Relaxed surfaces of K2BaMo2O8 (R3m)

Miller indices refer to the conventional cell with roughly a = 5.9 Å, c = 21.2 Å. A slab's termination, or an adsorbate's site, needn't be the most stable one. Unless it was free, the lattice is the bulk crystal's, which may come from another functional.

A (10-11) slab (3 Ba, 6 K, 6 Mo and 24 O atoms), relaxed in r2SCAN+rVV10 with the first 13 atoms held:
39
Lattice="5.9128 0 0 -2.9564 7.282 0 0 0 29.7485" pbc="T T F"
K 2.956 1.21 12.878
K 0 4.336 13.88
O 2.956 3.707 14.085
O -1.52 6.617 14.233
O 1.52 6.617 14.233
O 0 1.843 14.481
Mo 0 0.14 14.892
Mo 2.956 3.497 15.838
O 2.956 1.774 16.254
O -1.523 4.289 16.499
O 1.523 4.289 16.499
O 2.956 7.2 16.651
Ba 0 6.498 16.87
K 2.956 7.253 8.324
O 0 2.442 9.05
K 2.956 3.096 9.038
O 2.956 0.467 9.129
O -1.48 5.312 9.254
O 1.48 5.312 9.254
Mo 0 6.11 9.798
Mo 0 2.29 10.803
O 0 0.547 11.151
O 1.449 3.071 11.451
O 4.464 3.071 11.451
O 0 6.08 11.568
Ba 2.956 5.306 11.984
K 0 2.46 17.979
K 2.956 5.504 18.898
O 0 4.985 19.027
O 1.51 0.527 19.243
O 4.402 0.527 19.243
O 2.956 3.01 19.18
Mo 2.956 1.389 19.838
Mo 0 4.731 20.788
O 0 2.973 21.068
O -1.439 5.515 21.432
O 1.439 5.515 21.432
Ba 0 0.402 21.614
O 2.956 1.306 21.592

A (11-20) slab (4 Ba, 8 K, 8 Mo and 32 O atoms), relaxed in r2SCAN+rVV10 with the first 22 atoms held:
52
Lattice="7.8592 0 0 3.4108 9.2247 0 0 0 27.5417" pbc="T T F"
K 0.009 0.005 12.293
Ba 3.797 1.831 12.293
O 1.177 2.519 12.293
O 6.166 2.974 12.293
Mo 7.763 3.744 12.293
Mo 3.54 5.497 12.293
O 5.118 6.258 12.293
O 10.114 6.718 12.293
K 7.428 7.372 12.293
O 3.335 4.478 13.729
O 7.957 4.756 13.726
O 2.322 0.144 13.815
O 8.97 9.09 13.813
Mo 5.764 0.885 15.249
O 7.342 1.646 15.249
O 4.479 2.106 15.249
K 1.793 2.76 15.249
K 5.644 4.617 15.249
Ba 9.432 6.443 15.249
O 6.812 7.132 15.249
O 3.942 7.586 15.249
Mo 5.539 8.356 15.249
O 1.991 0.043 7.989
O 9.234 9.053 8.063
K 1.857 2.449 9.249
O 6.817 7.033 9.213
Mo 5.782 0.994 9.366
O 4.417 2.125 9.355
Mo 5.498 8.229 9.361
O 7.246 1.965 9.458
Ba 9.37 6.761 9.53
K 5.646 4.579 9.57
O 3.981 7.31 9.568
O 2.373 0.044 10.779
O 9.013 9.179 10.819
O 3.323 4.468 10.86
O 7.963 4.784 10.867
O 2.328 0.171 16.674
O 3.378 4.567 16.723
O 8.958 9.081 16.682
O 8.008 4.657 16.762
Ba 3.735 2.149 18.012
O 6.205 2.698 17.974
K 3.422 9.191 17.972
O 5.022 6.577 18.083
Mo 7.722 3.616 18.181
Mo 3.558 5.606 18.176
O 10.052 6.738 18.187
O 1.182 2.42 18.329
K 7.492 7.061 18.292
O 3.599 4.44 19.479
O 7.626 4.655 19.552

A (10-11) slab (6 Ba, 12 K, 12 Mo and 48 O atoms), relaxed in r2SCAN+rVV10 with the first 28 atoms held:
78
Lattice="7.8592 0 0 -3.4108 10.9571 0 0 0 30.734" pbc="T T F"
K 2.234 2.284 12.878
K 4.458 7.762 12.878
K 6.241 3.848 13.88
K 0.606 9.326 13.88
O 4.547 1.345 14.085
O -1.088 6.823 14.085
O -0.076 1.581 14.233
O 1.068 4.398 14.233
O 2.148 7.059 14.233
O 3.292 9.877 14.233
O 3.931 4.785 14.481
O -1.704 10.264 14.481
Mo 2.354 5.426 14.892
Mo -3.281 10.905 14.892
Mo 4.352 1.424 15.838
Mo -1.283 6.902 15.838
O 2.756 2.072 16.254
O 4.98 7.551 16.254
O 5.625 2.454 16.499
O -1.088 5.276 16.499
O -0.01 7.933 16.499
O 1.136 10.754 16.499
O 7.783 0.031 16.651
O 2.148 5.509 16.651
Ba 0.386 3.034 16.87
Ba 2.61 8.513 16.87
K 4.458 4.572 17.856
K -1.177 10.05 17.856
K 7.819 0.013 8.333
K 3.942 1.705 8.943
K -1.691 6.95 8.892
O -1.175 10.051 9.136
O 4.302 4.627 9.218
O 6.534 2.11 9.349
O 1.486 2.341 9.311
O 3.882 8.221 9.299
O -0.104 4.809 9.359
O 1.007 7.589 9.36
O 2.032 10.371 9.35
Mo 0.024 3.136 9.882
Mo 2.281 8.688 9.87
Mo -1.303 10.097 10.881
Mo 4.3 4.644 10.953
O -2.903 10.735 11.323
O 5.639 5.66 11.535
O 3.369 0.183 11.566
O 4.529 2.984 11.558
O 2.78 5.277 11.624
O -1.103 8.474 11.559
O -0.037 3.163 11.662
Ba 0.396 6.231 11.706
O 2.213 8.714 11.652
Ba 5.981 0.755 11.782
K 6.198 0.677 18.706
K 0.565 6.147 18.725
O -1.102 3.612 19.216
O 1.145 9.135 19.221
O 1.096 1.178 19.338
O 2.175 3.88 19.347
O 4.418 9.345 19.347
O 3.286 6.644 19.37
O -1.702 7.026 19.426
O 3.961 1.596 19.651
Mo 4.626 7.672 19.942
Mo 2.367 2.237 19.982
Mo 6.599 3.685 20.968
Mo 0.978 9.187 20.972
O 4.955 4.183 21.46
O -0.543 9.984 21.455
O 6.84 2.043 21.621
O -0.009 4.743 21.599
Ba 2.551 5.389 21.636
O 1.107 7.559 21.609
Ba -3.034 10.743 21.596
O 2.169 2.309 21.746
O 4.495 7.747 21.698
O 2.281 10.189 21.654
K 4.477 1.385 22.454

A (01-15) slab (4 Ba, 8 K, 8 Mo and 32 O atoms), relaxed in r2SCAN+rVV10 with the first 20 atoms held:
52
Lattice="5.9128 0 0 2.9564 11.0883 0 0 0 28.1583" pbc="T T F"
O 2.956 3.228 11.95
K 5.913 3.688 12.425
Ba 2.956 5.897 12.413
Mo 5.913 8.08 12.372
K 2.956 10.359 12.446
Mo 2.956 1.561 12.534
O 5.913 6.403 12.947
O 1.523 1.317 13.536
O 4.39 1.317 13.536
O 5.913 9.198 13.72
O 2.956 7.576 14.438
O 1.52 4.376 14.628
O 4.393 4.376 14.628
O 2.956 10.375 15.219
Mo 2.956 4.139 15.641
Ba 5.913 1.955 15.683
K 5.913 6.418 15.716
K 5.913 10.835 15.694
Mo 2.956 8.708 15.803
O 2.956 2.461 16.216
O 5.913 4.469 7.968
O 1.495 1.065 8.231
O 4.418 1.065 8.231
O 5.913 7.323 8.585
Mo 5.913 0.852 9.138
K 2.956 3.208 9.096
Ba 5.913 9.999 9.141
Mo 5.913 5.644 9.232
K 2.956 7.562 9.272
O 2.956 10.198 9.575
O 1.465 5.393 10.214
O 4.448 5.393 10.214
O 5.913 1.857 10.582
O 2.956 0.381 11.209
O 4.473 8.324 11.367
O 7.353 8.324 11.367
O 4.408 8.469 16.782
O 7.418 8.469 16.782
O 2.956 5.304 16.95
O 5.913 3.794 17.507
O 1.468 0.269 18
O 4.445 0.269 18
O 5.913 6.532 18.696
Ba 5.913 9.094 18.781
Mo 5.913 0.031 18.99
Mo 5.913 4.752 19.021
K 2.956 2.445 19.059
K 2.956 6.536 19.234
O 2.956 9.429 19.585
O 1.437 4.407 19.939
O 4.476 4.407 19.939
O 5.913 1.173 20.279

A (01-12) slab (3 Ba, 6 K, 6 Mo and 24 O atoms), relaxed in r2SCAN+rVV10 with the first 13 atoms held:
39
Lattice="5.9128 0 0 0 7.8592 0 0 0 29.2235" pbc="T T F"
O 2.956 6.812 12.512
K 0 7.428 12.753
O 2.956 3.942 12.966
Mo 2.956 5.539 13.737
O 1.52 1.111 14.47
O 4.393 1.111 14.47
K 0 3.42 14.61
O 1.523 5.733 14.749
O 4.39 5.733 14.749
Mo 2.956 1.316 15.49
O 2.956 2.894 16.251
Ba 0 7.207 16.436
O 2.956 0.03 16.711
O 0 0.727 7.67
K 2.956 1.793 8.153
O 0 5.9 8.746
Mo 0 7.607 9.117
O 1.5 3.297 9.983
O 4.413 3.297 9.983
K 2.956 5.622 9.991
O 1.472 0.116 10.074
O 4.44 0.116 10.074
Mo 0 3.536 10.896
Ba 2.956 1.601 11.652
O 0 5.056 11.788
O 0 2.244 12.122
K 2.956 5.231 17.176
O 0 4.585 17.283
O 0 1.731 17.772
Mo 0 3.333 18.515
K 2.956 1.296 19.011
O 1.479 6.817 19.289
O 4.434 6.817 19.289
O 1.475 3.557 19.484
O 4.437 3.557 19.484
Mo 0 7.155 20.245
O 0 0.934 20.812
Ba 2.956 5.162 20.78
O 0 6.009 21.59
